Relaxed structures: OsRe on amorphous HfO2

The learned potential PET-MAD made the oxide and the electrode by melting and quenching. DFT then relaxed the atoms toward forces of 0.1 eV/Å.

A periodic stack of oxide and electrode (Hf42O84Os42Re42), relaxed in r2SCAN:
210
Lattice="10.5 0 0 0 10.5 0 0 0 26.8926" pbc="T T T"
O 8.825 3.289 0.045
Hf 3.736 5.693 0.027
O 0.137 10.27 0.044
Hf 5.381 0.518 0.162
Hf 2.15 0.533 0.43
O 6.449 9.311 0.738
O 1.097 2.348 0.866
Hf 6.561 7.056 0.884
O 10.399 7.815 1.069
O 0.305 4.858 1.511
O 5.286 5.685 1.513
O 3.851 0.095 1.614
O 8.744 0.692 1.587
O 2.986 4.543 1.608
O 3.179 7.174 1.851
Hf 10.103 9.621 2.024
O 1.612 9.805 2.026
O 6.06 1.21 2.126
O 8.097 6.397 2.201
Hf 10.072 6.409 2.446
Hf 1.506 3.494 2.567
Hf 6.628 9.736 2.716
O 6.047 7.833 2.822
O 8.435 8.774 2.935
Hf 3.986 5.63 3.143
Hf 3.059 8.82 3.058
Hf 4.426 1.603 3.313
Hf 8.625 1.654 3.404
O 2.384 1.786 3.37
O 10.164 3.109 3.484
O 4.737 3.616 3.5
O 0.681 7.768 3.589
O 10.209 0.266 3.708
O 4.751 10.011 3.88
O 7.462 3.169 4.086
O 2.076 4.808 4.078
Hf 7.606 7.198 4.176
O 7.428 0.274 4.367
O 9.237 5.865 4.351
O 3.628 7.26 4.407
O 6.024 5.827 4.552
O 2.095 9.685 4.767
Hf 1.108 1.022 5.058
Hf 9.108 4.018 5.098
O 5.082 1.728 5.26
Hf 5.798 3.769 5.254
O 6.348 8.351 5.438
O 9.409 1.752 5.469
Hf 0.716 8.238 5.535
O 9.15 8.375 5.482
O 4.125 4.889 5.889
Hf 5.37 10.162 5.883
O 2.015 2.521 5.959
Hf 8.743 10.346 6.044
Hf 2.111 4.497 6.132
Hf 4.866 6.946 6.054
O 7.519 4.417 6.316
O 0.031 4.145 6.432
O 1.432 6.581 6.425
O 0.316 10.171 6.463
O 4.126 8.786 6.673
O 6.943 0.266 6.939
Re 7.592 5.603 7.961
Re 9.719 4.013 8.25
Os 8.643 7.992 8.383
Os 1.179 6.144 8.496
Os 9.991 10.395 8.506
Os 4.706 8.54 8.638
Os 5.398 5.97 8.739
Re 6.883 10.09 8.812
Os 5.29 3.277 9.412
Os 4.32 0.663 9.637
Re 3.182 5.235 9.595
Re 1.674 0.498 9.662
Re 9.553 1.935 9.757
Os 0.233 8.248 9.821
Re 9.348 5.977 9.857
Re 6.811 7.65 9.944
Os 7.715 3.839 9.961
Re 0.856 3.982 9.979
Os 2.982 2.713 10.118
Re 2.878 8.678 10.184
Re 6.975 1.433 10.533
Re 8.547 9.628 10.748
Re 1.514 6.406 11.216
Os 5.468 9.524 11.176
Re 5.346 4.769 11.472
Re 0.522 9.896 11.705
Os 1.157 1.953 11.806
Re 4.818 2.099 11.902
Re 9.666 3.961 11.876
Os 7.642 5.739 11.863
Re 3.972 6.926 11.909
Os 3.109 10.412 12.141
Os 9.098 1.381 12.217
Os 9.815 7.462 12.213
Os 2.836 4.316 12.286
Re 7.148 8.066 12.601
Re 7.141 3.185 12.766
Re 6.731 0.363 13.008
Os 1.903 8.17 13.302
Re 0.788 5.559 13.547
Os 9 9.617 13.524
Os 4.827 8.765 13.555
Re 2.897 1.956 13.868
Re 4.749 4.034 13.941
Re 0.211 2.908 13.967
Os 8.776 5.144 14.05
Os 1.062 0.079 14.096
Re 5.865 6.325 14.252
Re 3.281 6.373 14.59
Re 8.465 2 14.745
Os 5.505 1.765 14.774
Re 10.087 7.501 14.79
Re 3.43 10.265 15.058
Os 2.253 4.063 15.173
Os 7.606 7.834 15.303
Os 7.191 10.332 15.526
Re 7.037 3.956 15.609
Os 4.756 8.194 16.048
Re 9.779 10.148 15.951
Re 1.701 8.592 16.055
Re 0.949 5.971 16.364
Re 0.969 1.557 16.465
Re 10.047 3.675 16.517
Re 4.459 4.342 16.493
Re 3.485 1.909 16.592
Os 8.749 5.87 16.558
Re 6.239 6.226 17.071
Os 5.503 0.442 17.243
Re 8.238 1.663 17.222
Re 3.379 6.47 17.329
Os 9.603 8.079 17.417
Os 1.969 3.889 17.713
Os 6.852 8.698 17.657
Os 5.845 2.773 17.837
Re 3.353 9.671 17.863
Os 8.055 4.051 18.188
Os 0.808 10.14 18.233
Os 1.423 7.55 18.414
Os 8.618 10.178 18.541
Os 10.349 5.349 18.619
Os 10.345 2.42 18.718
Os 2.425 1.439 18.762
Os 4.713 7.823 18.834
Os 7.883 6.759 18.91
O 6.617 3.091 19.701
Hf 4.492 3.526 20.129
Hf 6.573 1.025 20.422
O 8.293 10.462 20.509
O 2.754 2.23 20.619
O 0.416 5.681 20.616
Hf 1.314 3.835 20.694
O 3.133 4.851 20.821
O 7.609 7.202 20.818
O 4.8 7.465 20.804
Hf 10.299 0.267 20.904
O 10.376 2.311 21.037
O 5.397 10.089 21.317
O 5.02 2.054 21.376
O 5.616 4.737 21.532
O 1.751 10.3 21.453
Hf 9.319 6.406 21.611
O 10.107 8.703 21.793
Hf 3.566 0.626 21.93
Hf 6.338 8.31 22.003
O 8.756 4.497 22.136
O 7.385 1.8 22.187
Hf 4.145 6.024 22.164
Hf 6.948 3.74 22.612
O 2.344 6.793 22.629
Hf 1.549 8.609 22.569
O 1.143 3.839 22.797
O 9.876 0.616 22.955
O 7.263 9.768 23.064
O 8.104 7.383 23.229
O 3.352 9.382 23.217
Hf 10 2.659 23.335
O 10.456 6.554 23.328
O 5.181 7.438 23.407
O 3.217 1.692 23.511
O 3.578 4.783 23.703
Hf 9.154 9.208 23.735
Hf 6.875 0.943 24.138
Hf 1.538 5.451 24.096
O 5.719 2.765 24.159
O 7.194 4.969 24.212
O 0.738 9.056 24.276
O 8.196 2.583 24.397
O 10.01 4.402 24.625
Hf 3.782 3.048 24.818
Hf 8.863 6.201 24.795
Hf 4.117 8.523 24.943
O 8.399 0.038 25.152
O 5.369 10.174 25.157
O 0.168 2.092 25.302
O 2.612 6.971 25.425
O 9.276 8.082 25.466
O 2.239 4.234 25.782
Hf 7.004 3.841 25.858
O 0.329 6.105 25.949
Hf 0.799 8.136 26.115
O 4.996 4.261 26.19
O 2.632 9.416 26.186
O 6.818 1.71 26.336
O 3.71 1.632 26.427
O 5.033 7.274 26.352
Hf 9.159 1.297 26.461
Hf 0.259 3.945 26.502
O 7.642 5.805 26.495

A periodic stack of oxide and electrode (Hf42O84Os42Re42), relaxed in r2SCAN:
210
Lattice="10.5 0 0 0 10.5 0 0 0 26.3707" pbc="T T T"
Hf 7.597 6.936 0.029
Hf 7.779 0.04 0.12
O 9.205 8.692 0.246
O 4.426 4.821 0.257
O 4.463 1.566 0.418
O 7.267 1.925 0.481
O 0.946 6.084 0.611
O 6.738 8.886 0.655
Hf 2.268 7.709 0.783
O 3.702 9.238 0.856
O 9.708 3.249 1.365
O 9.189 0.334 1.578
O 6.273 6.616 1.725
O 2.396 1.162 1.76
Hf 0.396 1.527 1.908
Hf 10.049 5.237 1.864
Hf 5.205 8.462 1.933
O 5.759 3.307 1.967
O 3.667 6.903 2.02
O 8.873 6.953 1.997
O 1.135 8.707 1.98
Hf 7.807 2.94 2.201
Hf 4.493 5.046 2.269
Hf 9.718 8.935 2.36
O 5.666 10.459 2.524
Hf 4.236 1.652 2.582
O 8.21 4.743 2.934
O 3.324 3.516 3.055
O 0.843 5.492 3.239
O 0.194 0.162 3.481
O 0.389 2.692 3.62
Hf 7.269 6.526 3.587
O 8.182 1.71 3.701
O 8.118 8.941 3.777
O 5.631 5.316 3.939
O 5.605 8.023 3.94
O 3.219 0.62 4.085
Hf 6.834 0.194 4.185
O 0.135 8.196 4.205
O 5.494 1.786 4.39
Hf 1.723 9.796 4.609
Hf 1.865 3.583 4.743
O 2.722 8.03 4.666
Hf 1.225 6.512 4.957
Hf 9.894 1.436 5.144
O 2.886 5.347 5.071
O 8.555 6.591 5.141
O 0.365 4.738 5.632
Hf 4.457 8.387 5.653
Hf 9.199 8.55 5.71
O 5.627 10.046 5.657
O 8.305 0.094 5.775
O 1.317 1.849 5.79
Hf 4.994 4.661 5.844
O 3.625 3.057 5.922
Hf 4.274 1.076 5.959
O 6.938 4.457 6.065
O 0.292 10.131 6.056
O 4.822 6.583 6.338
O 3.023 9.976 6.294
O 9.132 2.745 6.386
Hf 8.866 4.754 6.403
O 0.295 7.417 6.574
Re 1.401 0.879 7.63
Re 7.56 0.181 7.711
Os 3.445 2.834 8.059
Os 7.49 8.273 8.131
Os 5.279 7.186 8.198
Os 9.724 7.141 8.286
Os 9.451 1.829 8.457
Os 5.736 1.576 8.629
Os 5.414 4.467 8.691
Re 1.191 8.975 8.762
Os 1.215 3.173 9.065
Re 9.599 4.538 9.092
Re 3.43 0.485 9.342
Os 7.553 5.922 9.411
Os 5.583 9.558 9.372
Re 1.285 6.153 9.561
Os 3.358 8.219 9.566
Os 7.333 3.279 9.768
Re 3.375 4.708 9.951
Re 9.491 9.17 10.043
Os 0.853 0.714 10.132
Os 7.729 0.592 10.223
Re 5.328 6.377 10.698
Os 7.225 8.255 10.847
Re 2.942 2.466 10.929
Re 9.65 2.551 10.88
Re 9.532 6.594 10.89
Re 5.243 1.006 11.278
Re 1.148 8.738 11.377
Re 0.825 4.566 11.514
Re 5.404 3.854 11.632
Os 2.85 6.724 11.564
Os 4.741 8.666 11.853
Os 2.854 0.136 12.123
Re 9.53 0.369 12.227
Re 7.479 2.251 12.285
Os 7.257 6.06 12.298
Os 1.072 2.081 12.602
Os 9.01 4.314 12.707
Re 7.044 10.15 12.656
Re 9.187 8.338 12.794
Os 2.903 4.301 13.019
Os 0.682 6.718 13.055
Re 4.713 6.206 13.383
Os 4.376 2.232 13.514
Os 2.817 8.406 13.636
Re 0.863 10.066 13.836
Re 6.356 4.161 13.977
Re 4.807 10.22 13.957
Re 6.644 7.92 14.07
Re 0.49 4.348 14.3
Re 9.663 1.897 14.507
Os 8.733 6.349 14.592
Os 6.758 1.541 14.669
Os 8.513 10.024 14.82
Re 2.04 2.27 15.047
Re 2.385 6.174 14.967
Re 4.125 4.223 15.319
Os 8.479 3.93 15.409
Re 0.063 7.993 15.372
Re 4.525 7.836 15.582
Os 4.324 1.474 16.01
Re 2.735 9.951 15.97
Re 0.277 0.085 16.2
Os 6.294 9.852 16.21
Re 6.466 5.876 16.312
Re 7.94 8.005 16.436
Os 1.815 4.392 16.716
Re 6.282 3.209 16.774
Re 10.079 5.612 16.768
Os 10.328 2.744 16.915
Re 8 1.202 16.974
Os 2.089 7.712 17.2
Re 3.92 5.917 17.328
Re 2.142 1.725 17.618
Os 4.057 3.391 17.785
Os 10.127 8.215 17.839
Os 8.357 4.093 17.956
Re 5.774 7.775 17.962
Os 7.826 9.71 18.436
Os 1.63 9.81 18.393
Os 10.041 0.736 18.527
Os 8.17 6.591 18.49
Os 5.771 4.95 18.729
O 2.119 2.51 19.709
O 8.747 3.215 19.802
O 5.134 7.815 19.916
O 0.81 0.246 20.143
Hf 4.074 1.826 20.117
Hf 7.786 1.458 20.332
O 5.965 2.486 20.411
O 4.354 10.452 20.368
O 2.714 6.215 20.539
O 7.866 6.835 20.531
O 8.123 9.709 20.479
Hf 0.299 2.631 20.558
Hf 6.043 9.477 20.588
O 10.453 4.721 20.818
Hf 8.308 4.888 20.905
O 5.928 5.074 20.865
Hf 4.465 6.481 21.31
O 10.077 7.821 21.255
Hf 1.014 6.363 21.456
O 9.371 1.308 21.711
Hf 0.171 9.704 21.702
O 1.881 8.463 21.945
O 6.704 0.666 21.977
O 3.896 2.474 22.01
O 7.692 3.395 22.194
Hf 8.309 7.681 22.339
O 6.357 8.379 22.335
O 1.085 2.479 22.435
Hf 5.617 3.545 22.421
O 3.976 4.938 22.625
O 8.832 5.742 22.784
O 9.029 9.483 22.976
O 1.534 5.317 23.05
O 4.201 7.43 23.207
Hf 2.628 3.428 23.333
Hf 7.918 1.249 23.437
O 6.261 5.276 23.552
O 0.863 10.263 23.578
Hf 2.449 8.456 23.849
O 0.382 7.473 23.945
O 9.246 2.844 24.18
Hf 5.74 8.766 24.239
O 6.623 2.681 24.262
Hf 8.042 4.455 24.261
Hf 0.456 1.773 24.447
O 2.575 1.649 24.516
O 4.363 3.608 24.524
O 7.893 7.842 24.529
O 3.928 9.675 24.558
Hf 4.53 5.713 24.653
O 6.734 10.464 24.688
Hf 10.006 9.058 24.812
O 9.179 0.488 25.021
O 1.184 3.723 24.953
Hf 0.742 5.664 24.97
O 2.677 6.713 25.18
O 5.619 7.193 25.515
O 9.276 5.664 25.588
O 1.543 9.074 25.686
Hf 2.838 0.456 26.127
Hf 5.606 3.111 26.115
O 7.041 4.765 26.072
O 0.826 1.098 26.296

A periodic stack of oxide and electrode (Hf42O84Os42Re42), relaxed in r2SCAN:
210
Lattice="10.5 0 0 0 10.5 0 0 0 26.1786" pbc="T T T"
Hf 2.486 10.441 0.06
O 8.354 2.189 0.356
O 2.584 2.613 0.499
Hf 1.528 4.359 0.698
Hf 5.853 9.802 0.735
O 7.294 5.88 1.13
O 4.988 3.285 1.168
O 9.745 6.765 1.163
O 1.911 6.351 1.347
O 10.255 3.698 1.379
O 3.992 0.476 1.496
Hf 9.969 1.411 1.493
Hf 6.676 2.24 1.559
O 4.5 6.337 1.62
O 7.392 8.415 1.633
O 9.774 9.735 1.668
O 1.929 9.668 1.922
O 7.146 0.332 2.013
Hf 0.603 8.114 2.017
Hf 8.879 4.995 2.13
O 4.977 8.78 2.337
O 1.251 1.683 2.534
Hf 3.519 2.422 2.465
O 2.484 4.176 2.491
Hf 6.176 7.016 2.537
O 8.053 3.129 2.879
O 5.47 1.907 3.224
Hf 3.22 5.852 3.269
Hf 3.392 9.627 3.308
Hf 8.283 9.655 3.281
O 2.27 7.739 3.523
O 9.549 0.883 3.569
O 7.402 5.67 3.601
O 10.056 5.506 3.65
O 9.822 8.156 3.808
O 3.285 1.053 4.055
O 4.327 4.117 4.223
O 5.006 6.595 4.252
O 7.193 8.182 4.312
Hf 1.05 1.199 4.455
O 7.326 0.468 4.759
Hf 8.321 2.275 4.765
O 1.791 3.051 4.848
O 1.625 9.773 4.839
Hf 8.686 6.739 4.947
Hf 5.314 1.153 5.046
O 2.098 5.626 5.009
O 4.851 9.659 4.965
Hf 6.159 4.729 5.109
Hf 0.192 4.373 5.325
O 8.597 4.373 5.418
O 6.508 2.8 5.544
O 10.133 2.297 5.576
Hf 1.474 7.84 5.595
Hf 5.435 7.964 5.883
Hf 3.12 4.005 6.066
O 6.959 6.384 6.13
O 10.382 6.396 6.119
O 3.422 7.7 6.089
O 4.09 2.108 6.444
O 4.794 5.031 6.606
O 1.222 4.384 7.095
Re 9.533 9.866 7.562
Os 6.877 5.55 8.058
Os 2.989 7.576 8.085
Re 10.479 5.891 8.21
Re 3.682 1.775 8.302
Re 8.454 7.879 8.436
Os 4.279 5.413 8.55
Re 1.033 8.968 8.609
Os 5.816 7.931 8.747
Re 1.997 3.56 8.756
Re 6.604 10.347 8.768
Os 8.893 1.363 8.933
Re 3.675 9.821 9.149
Re 1.376 0.928 9.161
Re 10.019 3.485 9.513
Re 7.113 3.231 9.573
Re 8.528 5.463 9.83
Os 1.929 5.804 10.05
Re 9.245 9.649 10.213
Os 5.347 1.503 10.295
Re 10.413 7.312 10.345
Re 4.01 3.654 10.396
Os 5.874 5.622 10.583
Re 3.891 7.243 10.624
Os 7.604 7.73 10.912
Re 5.527 9.421 10.917
Os 2.936 0.893 11.248
Os 7.677 0.946 11.21
Os 10.356 1.444 11.196
Re 1.628 3.333 11.344
Os 1.106 9.459 11.377
Re 8.588 3.361 11.749
Re 10.459 5.161 11.904
Re 6.068 3.465 12.225
Os 7.831 5.728 12.458
Os 1.866 7.012 12.485
Re 3.797 5.258 12.557
Os 5.599 7.3 12.641
Re 3.589 9.146 12.729
Re 9.723 7.79 12.841
Re 7.368 9.419 12.764
Re 5.309 0.69 12.904
Os 3.54 2.705 13.153
Re 9.783 10.422 13.187
Re 1.646 0.951 13.42
Re 7.671 1.506 13.808
Os 1.645 4.527 13.915
Re 10.212 2.609 13.97
Os 1.369 8.995 14.123
Re 5.776 5.429 14.336
Os 9.822 5.604 14.296
Os 7.842 3.94 14.457
Os 7.644 7.361 14.517
Re 5.493 9.069 14.601
Os 5.47 2.689 14.702
Re 3.621 7.238 14.664
Os 3.632 0.448 15.202
Os 8.233 9.738 15.153
Re 3.685 4.496 15.601
Re 1.787 2.32 15.725
Re 0.061 0.176 15.825
Os 9.987 7.839 15.829
Re 6.229 0.668 15.963
Re 1.558 6.147 15.958
Re 8.522 2.18 16.332
Re 10.404 4.067 16.42
Re 5.76 6.859 16.435
Os 8.308 5.796 16.479
Os 2.048 8.765 16.476
Os 6.423 3.944 16.727
Os 4.199 2.365 16.92
Os 4.508 9.11 16.939
Os 2.37 0.569 17.534
Re 3.502 6.676 17.535
Os 8.391 0.021 17.658
Os 2.135 4.159 17.657
Os 0.128 1.837 17.823
Os 8.087 7.967 17.84
Os 10.343 6.204 17.907
Os 10.478 9.128 18.023
Os 8.534 3.889 18.211
Os 6.642 1.839 18.259
Os 6.684 5.855 18.524
Os 6.11 9.85 18.561
Hf 3.765 1.946 19.634
O 3.376 7.308 19.592
O 0.346 5.698 19.821
O 0.159 1.754 19.933
O 2.612 3.551 19.906
O 0.43 8.792 19.919
O 5.793 2.562 20.035
O 8.93 3.807 20.248
O 2.556 0.175 20.331
Hf 0.518 3.729 20.379
O 6.478 6.102 20.495
Hf 7.363 8.008 20.505
O 5.578 9.24 20.511
Hf 4.173 5.816 20.817
Hf 0.591 0.063 20.874
Hf 7.049 3.978 20.948
Hf 3.522 8.864 20.927
Hf 0.421 7.119 21.175
Hf 6.36 0.737 21.308
O 7.969 9.919 21.294
O 9.046 7.606 21.537
O 4.405 1.371 21.6
O 2.408 5.655 21.667
O 4.455 7.38 22.036
O 1.734 8.485 21.989
O 5.302 4.691 22.16
O 7.183 2.261 22.334
O 0.463 4.09 22.331
O 1.174 1.459 22.413
O 7.946 4.872 22.526
O 10.191 9.913 22.731
O 3.851 9.699 22.824
O 6.868 7.641 22.939
Hf 3.071 1.112 23.066
O 0.285 6.475 23.165
Hf 8.258 9.195 23.236
O 6.381 10.332 23.261
O 3.114 3.205 23.601
Hf 2.114 5.019 23.556
Hf 9.569 4.776 23.712
Hf 6.369 5.498 23.73
Hf 5.206 8.565 23.779
Hf 10.465 1.041 24.074
O 9.282 2.767 24.083
Hf 0.988 8.309 24.058
O 2.539 6.96 24.224
O 1.733 10.27 24.252
O 8.636 0.324 24.464
Hf 7.391 1.907 24.472
O 6.104 3.643 24.67
O 9.511 8.247 24.715
O 8.155 5.801 24.849
O 5.125 6.683 24.801
O 3.745 1.119 24.946
O 0.669 4.635 25.012
Hf 4.219 3.042 25.438
O 6.814 8.795 25.355
O 3.216 4.908 25.572
O 4.164 8.988 25.751
O 0.56 0.991 26.045
O 6.085 1.19 25.952
Hf 3.393 6.977 26.091
Hf 8.238 7.396 26.121
O 1.58 8.44 26.055

A periodic stack of oxide and electrode (Hf42O84Os42Re42), relaxed in r2SCAN:
210
Lattice="10.5 0 0 0 10.5 0 0 0 26.2574" pbc="T T T"
O 9.721 0.356 0.011
Hf 5.65 4.546 0.089
O 9.165 8.361 0.096
O 4.978 0.575 0.334
Hf 3.479 7.294 0.268
Hf 3.434 2.147 0.495
Hf 7.49 7.147 0.556
O 1.441 1.604 0.891
O 9.055 2.837 1.026
O 9.223 6.063 1.002
O 7.322 10.295 1
O 1.659 6.785 1.204
O 5.468 7.743 1.296
O 4.058 5.541 1.361
O 3.26 9.091 1.383
Hf 7.219 1.89 1.464
O 5.234 2.916 1.552
O 6.818 5.431 1.669
O 0.791 9.572 1.746
Hf 5.197 9.778 1.835
Hf 9.231 9.57 1.909
O 0.549 4.209 2.044
Hf 9.045 4.484 2.299
O 2.863 3.438 2.377
O 7.817 8.089 2.429
Hf 2.245 5.407 2.512
O 3.377 0.942 2.62
O 8.796 0.773 2.824
O 5.986 0.885 3.041
O 7.49 3.2 3.008
Hf 5.392 6.097 3.016
Hf 2.215 9.879 3.165
Hf 4.431 2.565 3.489
O 3.54 6.689 3.588
Hf 1.186 2.829 3.654
O 9.76 8.97 3.836
O 4.548 9.417 3.802
O 8.892 5.796 3.905
O 0.896 0.814 3.999
O 5.391 4.372 4.026
O 9.771 3.359 4.141
O 1.434 4.919 4.351
Hf 8.144 7.705 4.389
O 6.08 7.221 4.545
Hf 9.372 0.342 4.72
O 2.889 2.903 4.869
O 2.142 8.64 4.925
Hf 5.991 0.179 5.041
Hf 7.072 3.236 4.956
O 7.625 9.551 5.057
O 5.384 2.094 5.273
Hf 4.098 7.93 5.319
O 7.825 1.464 5.411
Hf 9.937 4.929 5.557
O 9.37 7.179 6.016
O 8.046 4.412 6.182
O 3.693 6.11 6.234
O 0.637 3.348 6.29
Hf 2.486 4.417 6.284
O 4.697 9.738 6.269
O 10.291 9.878 6.317
Hf 0.806 8.037 6.414
O 1.009 5.937 6.533
Os 8.294 6.989 7.738
Re 0.026 0.001 8.143
Re 3.542 6.977 8.095
Os 7.25 4.784 8.155
Re 4.323 9.314 8.208
Os 0.726 2.92 8.268
Os 6.61 8.41 8.624
Os 1.185 5.585 8.695
Re 2.078 0.925 8.991
Re 1.656 8.571 9.015
Re 3.11 3.411 9.312
Re 5.04 4.967 9.309
Re 7.109 0.188 9.43
Re 6.837 2.701 9.418
Os 4.561 1.2 9.466
Re 9.381 4.278 9.485
Os 9.826 7.012 9.53
Re 9.309 1.66 9.674
Re 9.357 9.38 10.119
Os 4.955 7.492 10.227
Os 7.313 6.222 10.438
Re 2.748 6.205 10.542
Os 3.307 9.59 10.79
Re 0.878 0.105 11.102
Os 7.153 8.716 11.229
Os 5.044 2.987 11.353
Re 0.205 5.296 11.406
Re 1.186 7.858 11.434
Re 7.558 3.88 11.542
Re 5.571 0.302 11.639
Re 0.389 2.603 11.568
Os 2.565 3.978 11.76
Os 8.197 0.85 11.924
Re 4.983 5.496 11.935
Os 3.051 1.385 11.995
Os 9.148 7.224 12.102
Re 4.728 8.49 12.785
Re 9.671 9.543 12.874
Re 6.858 6.851 13.089
Re 2.705 6.224 13.262
Os 2.12 9.236 13.325
Re 9.097 2.918 13.364
Re 6.357 1.862 13.577
Re 6.899 9.58 13.742
Re 0.909 1.218 13.84
Re 3.955 3.502 13.86
Re 1.009 4.174 13.917
Os 6.501 4.434 13.934
Os 9.052 5.351 13.918
Re 4.198 0.456 14.019
Os 0.481 7.075 14.035
Os 4.714 6.376 14.652
Re 8.746 0.759 14.787
Re 8.528 7.924 14.921
Os 0.276 9.529 15.206
Os 4.64 8.771 15.437
Re 2.052 2.528 15.633
Re 9.786 3.118 15.87
Re 2.189 7.86 15.864
Re 6.433 0.2 15.955
Os 7.164 2.894 15.976
Re 2.553 5.163 15.986
Re 7.507 5.606 16.039
Os 4.548 1.966 16.058
Os 2.674 0.022 16.189
Re 10.409 5.617 16.197
Os 5.176 4.439 16.297
Os 6.617 7.869 16.909
Os 8.713 9.423 16.969
Re 0.375 1.066 17.079
Os 4.187 6.865 17.326
Os 8.281 1.352 17.537
Os 1.011 3.792 17.744
Os 9.236 7.055 17.742
Os 0.64 8.84 17.689
Os 4.611 0.108 17.897
Os 8.559 4.198 17.897
Os 2.785 1.977 18.067
Os 1.614 6.353 18.077
Re 5.819 2.638 18.172
Os 3.619 4.486 18.324
Os 6.158 5.651 18.37
Os 3.162 8.795 18.452
Os 6.822 10.036 18.611
O 9.943 1.332 18.889
O 1.01 9.424 19.71
O 8.439 3.963 20.012
Hf 1.044 0.934 20.077
Hf 8.096 2 20.219
O 6.054 2.355 20.275
O 1.87 6.319 20.267
Hf 4.054 6.337 20.362
O 3.76 8.381 20.414
O 6.023 5.711 20.455
Hf 0.307 7.633 20.452
O 6.477 9.803 20.561
O 3.371 4.316 20.727
O 8.778 7.764 20.697
Hf 1.22 4.373 20.758
O 9.019 0.208 21.029
O 3.183 1.117 21.003
Hf 7.99 5.768 21.019
O 0.178 2.594 21.292
O 10.105 5.601 21.285
Hf 4.551 10.021 21.254
Hf 4.537 2.833 21.561
Hf 7.819 9.087 21.886
O 0.967 0.312 22.057
O 1.016 8.009 22.223
O 7.85 1.933 22.283
O 7.175 7.122 22.48
O 4.006 6.698 22.63
Hf 9.786 1.193 22.766
O 8.085 4.64 22.765
O 4.782 1.085 22.872
O 1.419 4.818 22.866
O 5.844 9.187 22.897
O 3.284 9.617 22.929
O 2.95 2.919 22.961
O 5.557 3.79 22.951
Hf 2.469 1.016 23.168
Hf 9.974 4.99 23.451
Hf 2.438 7.83 23.474
O 8.929 9.892 23.455
Hf 7.205 3.019 23.809
Hf 5.757 7.131 23.909
O 9.826 6.804 24.099
O 9.371 2.833 24.161
Hf 3.022 4.492 24.29
O 0.738 1.2 24.421
Hf 5.027 10.342 24.503
O 6.844 0.854 24.619
O 4.212 8.365 24.925
O 2.158 6.32 24.969
O 4.518 5.801 25.109
O 3.061 0.608 25.156
O 6.76 8.512 25.229
O 1.391 8.59 25.205
O 6.908 5.923 25.287
Hf 8.143 9.977 25.285
O 4.406 3.262 25.37
O 10.444 4.754 25.439
O 2.059 3.46 25.688
Hf 0.087 2.787 25.936
O 7.012 3.138 25.894
Hf 0.156 6.775 25.892
Hf 1.21 10.359 26.098
